Relaxed structures: Rh(001) on LaScO3(100) (orthorhombic perovskite structure)

The metal film is strained to fit the substrate, and the learned potential PET-MAD placed it. DFT then relaxed the substrate's upper half and the film's two nearest planes, with the rest of the film rigid.

The substrate's slab alone (8 La, 24 O and 8 Sc atoms), relaxed in r2SCAN+rVV10:
40
Lattice="0 5.6646 0 -8.0714 0 0 0 0 28.767" pbc="T T F"
O -7.952 0.891 5.5
O -4.155 0.891 5.501
O -6.054 3.338 6.114
La -2.018 0.109 6.211
Sc -7.97 2.668 6.434
Sc -4.138 2.668 6.433
O -2.018 2.457 6.499
La -6.055 5.635 6.536
O -3.653 4.466 7.526
O -0.382 4.466 7.526
O -7.659 1.718 8.153
O -4.447 1.719 8.154
La -2.019 2.933 8.971
O -6.054 5.099 9.076
Sc -8.049 5.636 9.234
Sc -4.059 5.636 9.233
O -2.018 0.529 9.326
La -6.054 2.774 9.602
O -3.618 3.99 10.446
O -0.418 3.99 10.446
O -7.654 1.158 10.974
O -4.453 1.158 10.974
La -2.019 5.606 11.819
O -6.054 3.361 12.096
Sc -4.013 2.803 12.186
Sc -0.024 2.803 12.186
O -2.019 2.267 12.344
La -6.053 0.102 12.449
O -0.414 4.549 13.267
O -3.626 4.551 13.266
O -7.69 1.632 13.892
O -4.419 1.633 13.892
La -2.018 2.802 14.883
O -6.054 5.29 14.921
Sc -3.935 5.5 14.986
Sc -0.102 5.5 14.986
La -6.054 2.941 15.206
O -2.018 0.505 15.306
O -3.917 3.723 15.918
O -0.119 3.723 15.918

The strained film alone (24 Rh atoms), relaxed in r2SCAN+rVV10:
24
Lattice="0 5.6646 0 -8.0714 0 0 0 0 28.767" pbc="T T F"
Rh -6.992 0.607 18.372
Rh -4.301 0.607 18.372
Rh -1.611 0.607 18.372
Rh -6.992 3.439 18.372
Rh -4.301 3.439 18.372
Rh -1.611 3.439 18.372
Rh -5.652 2.025 20.122
Rh -2.961 2.025 20.122
Rh -0.271 2.025 20.122
Rh -5.652 4.857 20.122
Rh -2.961 4.857 20.122
Rh -0.271 4.857 20.122
Rh -6.997 0.608 21.955
Rh -4.307 0.608 21.955
Rh -1.616 0.608 21.955
Rh -6.997 3.441 21.955
Rh -4.307 3.441 21.955
Rh -1.616 3.441 21.955
Rh -5.652 2.025 23.849
Rh -2.962 2.025 23.849
Rh -0.271 2.025 23.849
Rh -5.652 4.857 23.849
Rh -2.962 4.857 23.849
Rh -0.271 4.857 23.849
